Relaxed structures from a DFT study of Cu vacancy in Cu2Al3 (P-3m1)

They can include metastable forms and reference structures, such as a clean host or a free molecule. Learned potentials proposed many of the starting structures, and made any amorphous part.

A periodic cell (Al81Cu53), relaxed in r2SCAN:
134
Lattice="6.1526 -10.6565 0 -6.1526 -10.6565 0 0 0 -14.975" pbc="T T T"
Al 2.047 -17.757 -14.973
Al 4.088 -14.198 -14.971
Cu -0.007 -16.568 -14.2
Cu -2.057 -13.028 -14.178
Cu -4.098 -9.477 -14.203
Cu 0.001 -9.47 -14.172
Cu 4.094 -9.474 -14.187
Cu -2.045 -5.917 -14.193
Cu 2.05 -5.915 -14.166
Cu 0.005 -2.373 -14.186
Cu 2.049 -13.025 -14.129
Al -0.001 -18.94 -13.245
Al -2.049 -15.388 -13.21
Al 2.05 -15.39 -13.23
Al -4.101 -11.842 -13.223
Al -0.001 -11.843 -13.229
Al 4.099 -11.846 -13.232
Al -2.05 -8.285 -13.233
Al 2.049 -8.29 -13.222
Al -0.002 -4.735 -13.208
Al 0.007 -16.573 -11.743
Al -2.045 -13.017 -11.732
Al -4.102 -9.468 -11.743
Al -0.01 -9.476 -11.72
Al 4.11 -9.475 -11.73
Al -2.06 -5.92 -11.741
Al 2.054 -5.924 -11.716
Al -0.003 -2.363 -11.74
Al 2.044 -13.037 -11.622
Cu 0.009 -18.939 -10.809
Cu -2.011 -15.374 -10.751
Cu 2.049 -15.413 -10.783
Cu -4.106 -11.83 -10.777
Cu -0.025 -11.841 -10.763
Cu 4.125 -11.845 -10.795
Cu -2.063 -8.28 -10.795
Cu 2.055 -8.318 -10.779
Cu -0.036 -4.72 -10.749
Al -4.097 -14.204 -10.013
Al 2.051 -10.771 -10.021
Al -2.047 -10.646 -9.983
Al 6.145 -10.644 -9.979
Al -4.104 -7.109 -9.996
Al 0.002 -7.121 -9.99
Al 4.104 -7.112 -9.991
Al 3.99 -14.154 -9.919
Al 0.115 -14.143 -9.903
Cu 0 -16.552 -9.199
Cu -2.042 -13.034 -9.199
Cu -4.099 -9.476 -9.189
Cu 0.028 -9.504 -9.172
Cu 4.07 -9.489 -9.181
Cu -2.046 -5.911 -9.199
Cu 2.05 -5.893 -9.19
Cu -0.003 -2.384 -9.206
Al -0.006 -18.942 -8.256
Al 2.062 -15.355 -8.252
Al 4.099 -11.908 -8.278
Al 2.042 -8.213 -8.255
Al -2.055 -15.382 -8.229
Al -4.104 -11.853 -8.238
Al -0.02 -11.899 -8.167
Al -2.03 -8.294 -8.246
Al -0.001 -4.732 -8.229
Cu 2.05 -10.654 -7.488
Al 2.007 -13.07 -6.809
Al 0.009 -16.574 -6.748
Al -2.027 -12.995 -6.724
Al -4.1 -9.47 -6.748
Al -0.06 -9.507 -6.698
Al 4.169 -9.441 -6.721
Al -2.062 -5.927 -6.738
Al 2.054 -5.923 -6.721
Al -0.018 -2.352 -6.731
Cu 0.022 -18.93 -5.787
Cu -2.031 -15.38 -5.778
Cu 2.036 -15.388 -5.777
Cu -4.098 -11.831 -5.777
Cu 4.058 -11.831 -5.804
Cu -2.065 -8.297 -5.77
Cu 2.05 -8.323 -5.796
Cu -0.006 -4.735 -5.788
Al -0.003 -14.075 -5.073
Al -1.95 -10.725 -5.057
Al 2.051 -17.754 -4.963
Al 1.95 -10.712 -4.955
Al 6.135 -10.662 -4.986
Al 0.013 -7.104 -4.997
Al 4.092 -7.106 -4.985
Al 2.046 -3.556 -4.981
Al -2.045 -3.542 -4.993
Cu -0.006 -16.532 -4.225
Cu -2.07 -13.035 -4.194
Cu 2.061 -13.045 -4.214
Cu -4.072 -9.495 -4.227
Cu -0.017 -9.454 -4.181
Cu 4.072 -9.483 -4.197
Cu -2.042 -5.917 -4.199
Cu 2.05 -5.908 -4.168
Cu 0.012 -2.373 -4.181
Al -0.01 -11.851 -3.354
Al -0.007 -18.943 -3.26
Al 4.101 -11.85 -3.256
Al -2.053 -15.384 -3.233
Al 2.052 -15.382 -3.244
Al -4.098 -11.848 -3.236
Al -2.047 -8.287 -3.236
Al 2.042 -8.282 -3.246
Al 0.002 -4.733 -3.233
Al 0.001 -16.572 -1.766
Al -4.102 -9.472 -1.768
Al 4.099 -9.474 -1.755
Al -2.055 -5.919 -1.753
Al -2.05 -13.023 -1.746
Al 2.047 -13.025 -1.747
Al -0.005 -9.476 -1.744
Al 2.053 -5.918 -1.731
Al 0 -2.365 -1.743
Cu 0.002 -18.942 -0.81
Cu -2.042 -15.393 -0.776
Cu 2.049 -15.398 -0.798
Cu -4.104 -11.833 -0.783
Cu -0.001 -11.841 -0.847
Cu 4.101 -11.837 -0.804
Cu -2.06 -8.285 -0.79
Cu 2.052 -8.295 -0.789
Cu -0.008 -4.734 -0.773
Al -4.098 -14.209 -0.003
Al 0.009 -14.191 -0.001
Al -2.037 -10.662 -0.005
Al 2.041 -10.672 -0.001
Al 6.144 -10.655 0
Al 0.003 -7.11 -0.001
Al 4.099 -7.107 -0.001

A periodic cell (Al81Cu53), relaxed in r2SCAN:
134
Lattice="6.1526 -10.6565 0 -6.1526 -10.6565 0 0 0 -14.975" pbc="T T T"
Al 2.061 -10.655 -14.968
Al -2.048 -3.55 -14.961
Cu -0.003 -16.579 -14.185
Cu -2.055 -13.023 -14.187
Cu 2.052 -13.025 -14.195
Cu -4.098 -9.466 -14.184
Cu 0.004 -9.466 -14.193
Cu 4.108 -9.469 -14.181
Cu -2.046 -5.92 -14.19
Cu 2.047 -5.918 -14.177
Cu 0.001 -2.365 -14.175
Al 0 -18.94 -13.224
Al -2.05 -15.393 -13.237
Al 2.05 -15.391 -13.241
Al -4.104 -11.839 -13.229
Al 0.003 -11.841 -13.234
Al 4.1 -11.841 -13.224
Al -2.047 -8.283 -13.238
Al 2.053 -8.285 -13.234
Al -0.001 -4.737 -13.226
Al -0.001 -16.572 -11.735
Al -2.056 -13.028 -11.744
Al 2.052 -13.027 -11.725
Al -4.103 -9.472 -11.737
Al 0 -9.467 -11.744
Al 4.101 -9.473 -11.73
Al -2.057 -5.918 -11.739
Al 2.049 -5.92 -11.727
Al -0.004 -2.368 -11.727
Cu 0.001 -18.944 -10.774
Cu -2.05 -15.389 -10.781
Cu 2.049 -15.393 -10.789
Cu -4.106 -11.843 -10.779
Cu -0.006 -11.836 -10.806
Cu 4.101 -11.84 -10.776
Cu -2.053 -8.286 -10.786
Cu 2.05 -8.292 -10.777
Cu -0.012 -4.739 -10.772
Al 2.05 -17.753 -9.991
Al 0.006 -14.205 -9.984
Al 4.088 -14.204 -9.972
Al -2.06 -10.655 -9.999
Al 2.051 -10.664 -9.984
Al 6.146 -10.657 -9.976
Al -0.002 -7.109 -9.984
Al 4.099 -7.103 -9.992
Al 2.039 -3.562 -9.983
Cu -0.001 -16.574 -9.189
Cu -2.076 -13.035 -9.218
Cu -4.112 -9.464 -9.195
Cu -0.009 -9.473 -9.205
Cu 4.103 -9.469 -9.188
Cu -2.045 -5.921 -9.199
Cu 2.04 -5.934 -9.178
Cu -0.008 -2.37 -9.187
Cu 2.049 -13.023 -9.137
Al -0.021 -11.852 -8.296
Al -0.007 -18.918 -8.225
Al -2.056 -15.429 -8.239
Al 2.054 -15.399 -8.237
Al -4.122 -11.825 -8.245
Al 4.094 -11.836 -8.227
Al -2.067 -8.282 -8.247
Al 2.055 -8.304 -8.228
Al -0.004 -4.738 -8.22
Al -2.163 -13.112 -6.784
Al -0.019 -9.442 -6.763
Al 0.01 -16.515 -6.715
Al -4.113 -9.462 -6.735
Al 4.114 -9.473 -6.735
Al -2.05 -5.917 -6.743
Al 2.035 -5.934 -6.72
Al -0.002 -2.38 -6.737
Al 2.112 -13.091 -6.619
Cu 0.001 -18.926 -5.783
Cu -2.052 -15.399 -5.78
Cu 2.08 -15.42 -5.785
Cu -4.112 -11.839 -5.8
Cu 4.132 -11.835 -5.778
Cu 2.042 -8.356 -5.766
Cu -2.059 -8.284 -5.803
Cu -0.031 -4.724 -5.759
Al -0.047 -11.939 -5.745
Al 2.048 -17.75 -4.986
Al -4.094 -14.21 -4.972
Al -6.145 -10.644 -4.989
Al -0.003 -7.116 -4.992
Al 4.094 -7.102 -5.002
Cu 0.092 -14.21 -4.904
Al 4.011 -14.148 -4.898
Al 2.105 -10.784 -4.862
Al -2.125 -10.606 -4.919
Cu -0.007 -16.584 -4.21
Cu -1.998 -12.997 -4.237
Cu 0.022 -9.541 -4.218
Cu 4.1 -9.469 -4.196
Cu -4.132 -9.442 -4.176
Cu -2.059 -5.891 -4.211
Cu 2.049 -5.917 -4.196
Cu -0.001 -2.372 -4.204
Al -2 -15.355 -3.278
Al 1.973 -15.264 -3.305
Al -4.097 -11.843 -3.254
Al -2.041 -8.264 -3.256
Al -0.011 -18.924 -3.242
Al 0.102 -11.967 -3.182
Al 4.116 -11.853 -3.245
Al 2.044 -8.277 -3.247
Al -0.003 -4.739 -3.243
Al 0.012 -16.57 -1.759
Al -2.052 -13.013 -1.756
Al 2.122 -13.019 -1.802
Al -0.007 -9.492 -1.764
Al -2.084 -5.898 -1.767
Al 2.069 -5.906 -1.756
Al -4.102 -9.463 -1.747
Al 4.107 -9.467 -1.748
Al 0.016 -2.368 -1.744
Cu 0 -18.937 -0.783
Cu -2.046 -15.383 -0.815
Cu 2.052 -15.376 -0.82
Cu -4.092 -11.836 -0.798
Cu 0.017 -11.844 -0.768
Cu 4.122 -11.833 -0.789
Cu -2.048 -8.284 -0.808
Cu 2.047 -8.291 -0.806
Cu -0.004 -4.735 -0.798
Al 2.055 -17.748 -0.01
Al 0.002 -14.211 -0.004
Al -6.144 -10.654 0
Al -2.045 -10.653 -0.004
Al 0.001 -7.101 -0.028
Al 4.095 -7.097 -0.008
Al 2.051 -3.552 -0.001

A periodic cell (Al81Cu53), relaxed in r2SCAN:
134
Lattice="6.1526 -10.6565 0 -6.1526 -10.6565 0 0 0 -14.975" pbc="T T T"
Al -0.006 -14.216 -14.972
Al 2.056 -10.649 -14.961
Al -2.044 -3.558 -14.962
Al 2.048 -3.553 -14.967
Cu -0.003 -16.582 -14.182
Cu -2.052 -13.022 -14.175
Cu 2.052 -13.026 -14.17
Cu -4.105 -9.467 -14.185
Cu -0.001 -9.473 -14.191
Cu 4.104 -9.472 -14.182
Cu -2.051 -5.924 -14.186
Cu 2.046 -5.923 -14.188
Cu -0.002 -2.363 -14.174
Al -0.004 -18.945 -13.226
Al -2.052 -15.395 -13.232
Al 2.049 -15.4 -13.235
Al -4.105 -11.84 -13.227
Al -0.007 -11.839 -13.214
Al 4.107 -11.836 -13.217
Al -2.05 -8.287 -13.238
Al 2.051 -8.288 -13.232
Al -0.001 -4.736 -13.227
Al -0.003 -16.578 -11.729
Al -2.058 -13.029 -11.726
Al 2.054 -13.03 -11.746
Al -4.103 -9.472 -11.734
Al 0 -9.465 -11.744
Al 4.1 -9.471 -11.729
Al -2.05 -5.922 -11.734
Al 2.051 -5.923 -11.735
Al -0.001 -2.366 -11.723
Cu -0.001 -18.95 -10.773
Cu -2.055 -15.397 -10.778
Cu 2.052 -15.391 -10.786
Cu -4.107 -11.841 -10.776
Cu -0.003 -11.839 -10.79
Cu 4.1 -11.841 -10.77
Cu -2.047 -8.287 -10.787
Cu 2.049 -8.285 -10.779
Cu 0.005 -4.736 -10.776
Al -4.096 -14.206 -9.971
Al -0.005 -14.217 -9.988
Al -2.061 -10.653 -9.999
Al 2.053 -10.648 -10
Al -4.103 -7.106 -9.995
Al 0.002 -7.101 -9.98
Al 4.104 -7.108 -9.987
Al -2.042 -3.557 -9.979
Al 0 -0.004 -9.974
Cu 2.058 -13.032 -9.256
Cu -0.002 -16.583 -9.178
Cu -2.043 -13.018 -9.176
Cu -4.115 -9.471 -9.187
Cu -0.009 -9.459 -9.215
Cu 4.108 -9.475 -9.184
Cu -2.046 -5.925 -9.187
Cu 2.057 -5.925 -9.191
Cu 0.004 -2.37 -9.173
Al 2.051 -15.438 -8.251
Al 0.012 -11.814 -8.278
Al -0.023 -18.935 -8.215
Al -2.047 -15.398 -8.228
Al -4.09 -11.839 -8.228
Al 4.114 -11.822 -8.221
Al -2.079 -8.29 -8.246
Al 2.07 -8.301 -8.224
Al 0.012 -4.744 -8.227
Al 2.121 -13.11 -6.862
Al -0.016 -9.354 -6.774
Al 0.006 -16.532 -6.71
Al -2.026 -13.047 -6.717
Al -4.124 -9.465 -6.736
Al 4.076 -9.492 -6.715
Al -2.038 -5.926 -6.738
Al 2.068 -5.945 -6.731
Al -0.001 -2.373 -6.724
Cu -0.004 -18.938 -5.777
Cu -2.043 -15.404 -5.78
Cu 2.075 -15.374 -5.787
Cu -4.112 -11.839 -5.785
Cu -2.075 -8.271 -5.792
Cu 2.049 -8.345 -5.754
Cu 0.035 -4.765 -5.788
Al 0.152 -11.761 -5.702
Cu 4.023 -11.849 -5.732
Al 2.034 -17.741 -4.997
Al -4.077 -14.211 -4.989
Cu 0.013 -14.189 -4.996
Al 6.115 -10.658 -5.013
Al -2.107 -10.62 -4.965
Al 0.015 -7.136 -4.974
Al 4.088 -7.126 -4.993
Al -1.992 -3.581 -5.021
Al 2.041 -12.852 -4.283
Cu 0.03 -9.544 -4.254
Cu -0.016 -16.574 -4.206
Cu -2.045 -12.995 -4.199
Cu -4.146 -9.456 -4.198
Cu 4.051 -9.502 -4.232
Cu -2.047 -5.926 -4.202
Cu 2.057 -5.919 -4.208
Cu 0.026 -2.379 -4.194
Al -0.032 -18.941 -3.256
Al -2.016 -15.364 -3.277
Al 2.016 -15.381 -3.27
Al -2.057 -8.29 -3.262
Al 2.044 -8.319 -3.271
Al -4.113 -11.832 -3.248
Al 4.21 -11.794 -3.212
Al 0.015 -4.75 -3.25
Al -0.111 -11.819 -3.123
Al -0.009 -16.575 -1.758
Al -4.116 -9.465 -1.759
Al 0.008 -9.45 -1.765
Al 4.08 -9.461 -1.762
Al -2.057 -5.908 -1.759
Al 2.069 -5.934 -1.771
Al -2.091 -13.046 -1.735
Al 2.065 -12.999 -1.708
Al 0.011 -2.392 -1.74
Cu -0.008 -18.941 -0.796
Cu -2.057 -15.396 -0.808
Cu 2.05 -15.381 -0.811
Cu -4.109 -11.838 -0.799
Cu 4.117 -11.84 -0.771
Cu -2.056 -8.284 -0.813
Cu 2.044 -8.283 -0.801
Cu 0.006 -4.746 -0.8
Cu -0.012 -11.836 -0.729
Al 0.001 -21.309 -0.006
Al 2.048 -17.753 -0.015
Al -2.062 -10.65 -0.007
Al -0.005 -7.105 -0.012
Al 4.097 -7.103 0.001

A periodic cell (Al81Cu53), relaxed in r2SCAN:
134
Lattice="6.1526 -10.6565 0 -6.1526 -10.6565 0 0 0 -14.975" pbc="T T T"
Cu 0.004 -16.577 -14.204
Cu -2.053 -13.019 -14.189
Cu 2.059 -13.029 -14.182
Cu -4.103 -9.472 -14.17
Cu -0.002 -9.472 -14.21
Cu 4.104 -9.479 -14.193
Cu -2.053 -5.917 -14.171
Cu 2.041 -5.92 -14.2
Cu -0.003 -2.37 -14.17
Al -0.003 -18.945 -13.236
Al -2.053 -15.397 -13.248
Al 2.053 -15.394 -13.224
Al -4.103 -11.839 -13.231
Al 0.003 -11.836 -13.247
Al 4.101 -11.84 -13.218
Al -2.047 -8.291 -13.236
Al 2.048 -8.292 -13.248
Al -0.002 -4.74 -13.221
Al 0 -16.58 -11.748
Al -2.049 -13.035 -11.736
Al 2.049 -13.025 -11.738
Al -4.106 -9.465 -11.72
Al 0.006 -9.468 -11.724
Al 4.101 -9.468 -11.741
Al -2.051 -5.931 -11.726
Al 2.052 -5.928 -11.746
Al 0.003 -2.37 -11.725
Cu -0.01 -18.938 -10.79
Cu -2.051 -15.404 -10.803
Cu 2.047 -15.395 -10.774
Cu 0.01 -11.851 -10.809
Cu -4.104 -11.848 -10.788
Cu 4.098 -11.833 -10.761
Cu -2.05 -8.285 -10.765
Cu 2.062 -8.285 -10.803
Cu 0.007 -4.748 -10.765
Al -2.041 -10.661 -10.061
Al -4.094 -14.209 -9.983
Al -0.006 -14.208 -9.987
Al -6.137 -10.648 -9.979
Al 2.033 -10.645 -9.976
Al -4.095 -7.116 -9.98
Al 0.004 -7.129 -9.975
Al 4.099 -7.107 -9.997
Al -2.044 -3.559 -10.001
Cu 0.009 -16.583 -9.198
Cu -2.051 -13.027 -9.185
Cu 2.079 -13.039 -9.199
Cu -4.076 -9.473 -9.168
Cu 4.107 -9.477 -9.194
Cu -2.041 -5.91 -9.185
Cu 2.046 -5.921 -9.197
Cu -0.012 -2.374 -9.179
Cu -0.019 -9.48 -9.122
Al 0.066 -11.884 -8.261
Al 0.018 -18.962 -8.239
Al -2.049 -15.402 -8.25
Al 2.069 -15.394 -8.23
Al -4.146 -11.862 -8.242
Al 4.104 -11.84 -8.216
Al 2.044 -8.3 -8.241
Al -0.002 -4.734 -8.216
Al -2.035 -8.217 -8.141
Cu -2.013 -10.648 -7.462
Al 0.007 -16.583 -6.746
Al -2.045 -13.107 -6.727
Al 2.048 -13.026 -6.726
Al 4.106 -9.461 -6.737
Al -4.085 -9.408 -6.697
Al -2.04 -5.958 -6.711
Al 2.055 -5.927 -6.748
Al 0.016 -2.362 -6.705
Al 0.034 -9.43 -6.609
Cu 0.011 -18.929 -5.776
Cu -2.046 -15.425 -5.793
Cu 2.053 -15.411 -5.78
Cu -4.026 -11.799 -5.774
Cu -0.027 -11.843 -5.794
Cu 4.073 -11.817 -5.764
Cu 2.061 -8.265 -5.771
Cu 0.005 -4.785 -5.757
Al -3.994 -7.155 -5.053
Al -2.047 -17.763 -4.961
Al -4.099 -14.199 -4.99
Al -0.001 -14.208 -4.985
Al 4.104 -14.201 -4.981
Al -6.144 -10.667 -5.002
Al -0.114 -7.274 -4.992
Al 1.945 -10.611 -4.937
Al -1.938 -10.472 -4.899
Cu 0.036 -16.596 -4.222
Cu -2.049 -12.972 -4.207
Cu 2.056 -13.009 -4.188
Cu -4.107 -9.478 -4.188
Cu 4.074 -9.491 -4.207
Cu 1.995 -5.954 -4.229
Cu -2.035 -5.903 -4.192
Cu -0.01 -2.372 -4.173
Al -2.056 -15.389 -3.269
Al 0.004 -11.799 -3.27
Al -2.053 -8.269 -3.339
Al 1.991 -8.318 -3.262
Al -0.004 -18.955 -3.246
Al 2.059 -15.387 -3.243
Al -4.111 -11.838 -3.248
Al 4.099 -11.843 -3.234
Al -0.005 -4.734 -3.233
Al -0.024 -9.464 -1.864
Al 0.001 -16.579 -1.77
Al -2.047 -13.025 -1.761
Al 4.089 -9.462 -1.758
Al 2.052 -5.93 -1.771
Al 2.04 -13.024 -1.745
Al -4.107 -9.467 -1.744
Al -2.054 -5.914 -1.741
Al -0.002 -2.369 -1.738
Cu -0.011 -18.941 -0.796
Cu -2.051 -15.398 -0.816
Cu 2.042 -15.391 -0.787
Cu -4.099 -11.842 -0.799
Cu -0.008 -11.826 -0.817
Cu 4.097 -11.835 -0.783
Cu -2.048 -8.29 -0.844
Cu 2.035 -8.291 -0.813
Cu 0.007 -4.739 -0.785
Al -4.099 -14.207 -0.006
Al -0.005 -14.198 -0.011
Al -6.147 -10.657 -0.005
Al 2.041 -10.655 -0.007
Al -2.053 -10.646 -0.011
Al -4.092 -7.113 -0.009
Al -0.012 -7.111 -0.01
Al 4.091 -7.107 -0.009
Al -2.049 -3.556 -0.003

A periodic cell (Al81Cu53), relaxed in r2SCAN:
134
Lattice="6.1526 -10.6565 0 -6.1526 -10.6565 0 0 0 -14.975" pbc="T T T"
Cu -0.002 -16.576 -14.181
Cu -2.045 -13.024 -14.192
Cu 2.053 -13.018 -14.176
Cu -4.106 -9.463 -14.189
Cu 0.003 -9.468 -14.178
Cu 4.106 -9.47 -14.178
Cu -2.048 -5.92 -14.185
Cu 2.049 -5.923 -14.185
Cu -0.005 -2.374 -14.184
Al 0 -18.94 -13.222
Al -2.052 -15.395 -13.238
Al 2.05 -15.392 -13.247
Al -4.104 -11.84 -13.239
Al 0.002 -11.84 -13.219
Al 4.102 -11.843 -13.224
Al -2.051 -8.285 -13.232
Al 2.054 -8.288 -13.225
Al -0.001 -4.741 -13.227
Al -0.002 -16.574 -11.731
Al -2.057 -13.031 -11.741
Al 2.054 -13.031 -11.726
Al -4.103 -9.476 -11.734
Al -0.002 -9.472 -11.73
Al 4.105 -9.48 -11.727
Al -2.055 -5.921 -11.737
Al 2.051 -5.924 -11.736
Al -0.001 -2.374 -11.729
Cu 0 -18.949 -10.771
Cu -2.061 -15.396 -10.787
Cu 2.049 -15.395 -10.785
Cu -4.106 -11.844 -10.789
Cu -0.008 -11.842 -10.79
Cu 4.107 -11.847 -10.769
Cu -2.051 -8.29 -10.782
Cu 2.055 -8.298 -10.775
Cu 0 -4.749 -10.776
Al -0.006 -14.223 -9.999
Al -2.061 -10.656 -9.985
Al 2.053 -10.677 -9.981
Al 6.15 -10.658 -9.965
Al -4.1 -7.105 -10.01
Al 0.003 -7.122 -9.976
Al 4.103 -7.108 -9.988
Al -2.053 -3.566 -9.991
Al 2.041 -3.556 -9.979
Cu 0.001 -16.587 -9.177
Cu 2.05 -13.067 -9.174
Cu -2.065 -13.035 -9.206
Cu -4.11 -9.46 -9.187
Cu 0.002 -9.498 -9.181
Cu 4.098 -9.479 -9.182
Cu -2.032 -5.939 -9.191
Cu 2.046 -5.929 -9.193
Cu -0.017 -2.37 -9.182
Al 0.008 -11.88 -8.276
Al -0.013 -18.915 -8.216
Al 2.068 -15.484 -8.226
Al -2.044 -15.431 -8.243
Al 4.059 -11.853 -8.221
Al -4.123 -11.824 -8.245
Al -2.046 -8.29 -8.235
Al 2.053 -8.296 -8.235
Al 0.001 -4.744 -8.228
Al -2.152 -13.097 -6.774
Al 0.072 -16.455 -6.683
Al 2.097 -13.326 -6.712
Al -4.112 -9.453 -6.739
Al -0.002 -9.482 -6.729
Al 4.109 -9.482 -6.724
Al -2.086 -5.874 -6.72
Al 2.05 -5.911 -6.733
Al -0.016 -2.373 -6.736
Cu 0.016 -18.917 -5.772
Cu -2.048 -15.388 -5.783
Cu 4.073 -11.877 -5.78
Cu -4.118 -11.828 -5.796
Cu -2.059 -8.27 -5.785
Cu 2.047 -8.287 -5.792
Cu -0.007 -4.723 -5.772
Al 0.016 -12.021 -5.719
Al 2.055 -17.634 -5.058
Cu 0.112 -14.348 -5.056
Al -2.052 -17.756 -5.003
Al 4.03 -14.255 -4.98
Al -4.088 -14.194 -4.961
Al 6.141 -10.648 -4.984
Al 0.008 -7.098 -4.985
Al -2.092 -10.617 -4.947
Al 2.091 -10.607 -4.932
Cu -0.016 -16.637 -4.195
Cu -1.983 -12.997 -4.235
Cu 2.024 -12.965 -4.221
Cu -0.001 -9.47 -4.178
Cu 4.115 -9.451 -4.175
Cu -4.119 -9.414 -4.212
Cu -2.039 -5.917 -4.202
Cu 2.066 -5.903 -4.197
Cu -0.022 -2.377 -4.213
Al 1.985 -15.356 -3.421
Al -1.98 -15.361 -3.278
Al -4.105 -11.833 -3.266
Al -0.004 -18.938 -3.232
Al 4.103 -11.837 -3.244
Al -2.053 -8.256 -3.242
Al 2.057 -8.258 -3.241
Al 0.007 -4.739 -3.241
Al 0.011 -11.826 -3.141
Al 0.013 -16.58 -1.758
Al -2.06 -13.024 -1.761
Al 2.067 -13.038 -1.755
Al -4.101 -9.462 -1.761
Al -2.075 -5.892 -1.765
Al 2.076 -5.892 -1.755
Al 0.001 -2.367 -1.755
Al 4.104 -9.468 -1.742
Al -0.003 -9.441 -1.736
Cu 2.047 -15.386 -0.861
Cu 0.003 -18.95 -0.777
Cu -2.042 -15.382 -0.81
Cu -4.099 -11.835 -0.812
Cu 4.105 -11.839 -0.793
Cu -2.057 -8.276 -0.796
Cu 2.054 -8.275 -0.79
Cu 0.002 -4.73 -0.792
Cu 0 -11.829 -0.745
Al -2.046 -17.752 -0.004
Al 2.05 -17.743 -0.011
Al -4.098 -14.205 0
Al 0.012 -14.213 -0.013
Al 4.091 -14.213 -0.007
Al 2.057 -10.652 -0.001
Al -2.056 -10.647 0
Al -0.003 -7.097 -0.014
Al 0.002 -0.005 0

A periodic cell (Al81Cu53), relaxed in r2SCAN:
134
Lattice="6.1526 -10.6565 0 -6.1526 -10.6565 0 0 0 -14.975" pbc="T T T"
Cu 0 -16.566 -14.201
Cu -2.055 -13.014 -14.195
Cu 2.055 -13.024 -14.182
Cu -4.105 -9.461 -14.187
Cu -0.003 -9.464 -14.214
Cu 4.101 -9.476 -14.188
Cu -2.051 -5.91 -14.166
Cu 2.051 -5.915 -14.196
Cu 0.001 -2.366 -14.17
Al -0.006 -18.942 -13.238
Al -2.053 -15.384 -13.244
Al 2.052 -15.387 -13.223
Al -4.102 -11.837 -13.235
Al 0.001 -11.833 -13.249
Al 4.1 -11.844 -13.218
Al -2.047 -8.281 -13.227
Al 2.049 -8.289 -13.242
Al 0.002 -4.733 -13.221
Al -0.003 -16.579 -11.747
Al -2.05 -13.024 -11.74
Al 2.04 -13.023 -11.736
Al -4.109 -9.469 -11.746
Al 0.004 -9.47 -11.74
Al 4.099 -9.478 -11.737
Al -2.05 -5.921 -11.72
Al 2.055 -5.927 -11.743
Al 0.007 -2.37 -11.722
Cu -0.005 -18.95 -10.789
Cu -2.049 -15.395 -10.798
Cu 2.042 -15.394 -10.771
Cu 4.094 -11.855 -10.762
Cu -4.102 -11.837 -10.79
Cu 0.001 -11.839 -10.807
Cu -2.054 -8.284 -10.796
Cu 2.055 -8.293 -10.797
Cu 0.012 -4.747 -10.762
Al -4.097 -14.207 -9.99
Al -0.001 -14.203 -9.995
Al -2.047 -10.656 -10.024
Al 2.045 -10.663 -9.978
Al -4.105 -7.111 -9.993
Al 0.004 -7.124 -9.983
Al 4.099 -7.104 -10.009
Al -2.045 -3.584 -9.986
Al -0.009 -0.018 -9.982
Cu 0.004 -16.569 -9.197
Cu 2.087 -13.057 -9.194
Cu -2.048 -13.037 -9.195
Cu -4.143 -9.481 -9.231
Cu 0.018 -9.485 -9.173
Cu 4.102 -9.479 -9.19
Cu -2.048 -5.949 -9.163
Cu 2.048 -5.913 -9.194
Cu -0.021 -2.402 -9.17
Al -0.025 -18.921 -8.252
Al 0.06 -11.912 -8.261
Al -2.071 -8.302 -8.256
Al -2.049 -15.394 -8.242
Al 2.083 -15.416 -8.22
Al -4.134 -11.901 -8.246
Al 4.103 -11.853 -8.208
Al 2.073 -8.268 -8.248
Al -0.02 -4.769 -8.203
Cu -1.996 -10.685 -7.384
Al -4.288 -9.544 -6.79
Al 0.004 -16.573 -6.74
Al -2.039 -13.111 -6.718
Al 2.043 -13.041 -6.72
Al 0.223 -9.535 -6.702
Al 4.109 -9.481 -6.736
Al -2.043 -6.09 -6.684
Al 2.067 -5.92 -6.741
Al 0.01 -2.389 -6.698
Cu -0.009 -18.93 -5.781
Cu -2.041 -15.415 -5.781
Cu 2.066 -15.434 -5.78
Cu -4.013 -11.811 -5.768
Cu -0.051 -11.842 -5.789
Cu 4.071 -11.823 -5.752
Cu 2.099 -8.263 -5.766
Cu -0.01 -4.843 -5.748
Al -2.033 -8.919 -5.627
Al -2.039 -17.75 -4.957
Al -4.101 -14.191 -4.987
Al 0.002 -14.183 -4.984
Al -6.126 -10.671 -4.966
Al -4.06 -7.126 -4.983
Al -2.046 -3.547 -4.987
Al 1.928 -10.606 -4.885
Al -0.055 -7.303 -4.896
Cu 0.018 -16.562 -4.208
Cu -2.047 -12.98 -4.231
Cu 2.064 -12.997 -4.192
Cu -4.055 -9.47 -4.218
Cu 4.087 -9.486 -4.209
Cu -2.042 -5.868 -4.165
Cu 2.006 -5.937 -4.218
Cu -0.013 -2.364 -4.176
Al 0.011 -18.948 -3.254
Al -2.057 -15.371 -3.261
Al -4.074 -11.822 -3.268
Al -0.042 -11.756 -3.294
Al 2.035 -8.3 -3.251
Al 2.05 -15.348 -3.239
Al 4.1 -11.845 -3.231
Al -2.066 -8.202 -3.174
Al -0.002 -4.706 -3.228
Al -0.001 -9.445 -1.851
Al 0.002 -16.567 -1.767
Al -2.042 -13.003 -1.781
Al 2.013 -12.99 -1.756
Al -4.098 -9.476 -1.756
Al 4.105 -9.463 -1.754
Al 2.053 -5.912 -1.766
Al -2.059 -5.864 -1.723
Al 0.017 -2.345 -1.745
Cu 0.002 -18.937 -0.803
Cu -2.049 -15.387 -0.808
Cu 2.036 -15.368 -0.787
Cu -4.096 -11.833 -0.803
Cu -0.01 -11.808 -0.822
Cu 4.096 -11.83 -0.786
Cu -2.048 -8.27 -0.765
Cu 2.048 -8.281 -0.806
Cu 0.009 -4.72 -0.787
Al 2.052 -17.749 -0.007
Al -4.098 -14.198 -0.009
Al -0.008 -14.183 -0.015
Al 4.103 -14.2 -0.002
Al -6.149 -10.653 -0.001
Al -2.054 -10.645 -0.005
Al 2.042 -10.65 -0.003
Al -0.001 -7.094 -0.002
Al 4.1 -7.103 -0.011
